Computed properties of BaLaTi2S5 (P4/mmm)

This crystal was modelled from BaLaTi2O5 (P4/mmm; itself a constructed crystal) by replacing O by S.

We optimised the atoms and lattice with plane-wave r2SCAN in VASP, keeping the symmetry. We then ran the hybrid HSE06 (VASP) on the result. For comparison we relaxed it with PBEsol (VASP) and the machine-learned potential SevenNet-l3i5.

Computing times, on virtual CPUs of a shared Intel Xeon server
Method | k-points | One run
r2SCAN (VASP) | 6×6×3 | not given
r2SCAN (GPAW) | 6×6×3 | 18 min on 8 CPUs
PBEsol (VASP) | 6×6×3 | not given
SCAN (VASP) | 6×6×3 | not given
HSEsol (VASP) | 6×6×4 | not given
HSE06 (VASP) | 6×6×4 | not given
SevenNet-l3i5 | n/a | under 1 s on 1 CPU
PBEsol+DMFT (w2dynamics) | 8×8×4 | not given
One run is the wall time to compute the 9-atom cell from scratch, at fixed geometry with those k-points, plus any analysis of its bands, orbitals and charges, which differs between methods. HSEsol (VASP) takes its exact exchange from every second k-point along each axis. HSE06 (VASP) takes its exact exchange from every second k-point along each axis. DMFT's k-points and times are for primitive cells, which can have fewer atoms, and one run covers its bands and all the iterations of its loop.

The formation energy's elemental references include the S8 molecule. HSE06 tends to make a metal's bands too wide and its moments too large, so a GGA is often nearer to measurement. The density of states is a broadened average over interpolated bands, and can be 20% or more from the value at the Fermi level itself.

The crystal is tetragonal (P4/mmm). Its primitive cell in fractional coordinates:
a, b, c = 4.777, 4.777, 8.731 Å; α, β, γ = 90°, 90°, 90°
S 0.5 0.5 0
S 0 0.5 0.2926
S 0 0.5 0.7074
S 0.5 0 0.2926
S 0.5 0 0.7074
Ti 0.5 0.5 0.267
Ti 0.5 0.5 0.733
Ba 0 0 0
La 0 0 0.5

At 0 K, PBEsol finds no imaginary vibration at the zone centre.

Property | r2SCAN | HSE06 | PBEsol | SevenNet-l3i5
Formation energy (eV/atom) | −1.988 | n/a | −1.812 | −1.753
Volume per atom (Å³) | 22.14 | n/a | 21.13 | 22.70
Bulk modulus (GPa) | 77 | n/a | 80 | 64
Density of states at E_F (states/eV per atom) | 0.44 | 0.24 | 0.39 | n/a
Shear modulus (GPa) | 41 | n/a | 41 | 28
Debye temperature from elasticity (K) | 357 | n/a | 358 | 301
Highest phonon at Γ (cm⁻¹) | n/a | n/a | 432 | 403

It has no band gap in r2SCAN, and the states at the Fermi level are mainly Ti d. It has none in HSEsol or HSE06 either. Dynamical mean-field theory (PBEsol+DMFT in w2dynamics; U = 4.6 eV and J = 0.57 eV on Ti d; a static U of 3 eV on S p; no 4f states) describes the paramagnet at 600 K. Such results depend on U and J, and some true Mott insulators stay metals. The paramagnet is a Fermi liquid. It has a mass enhancement of 1.4 and no large unscreened d moment.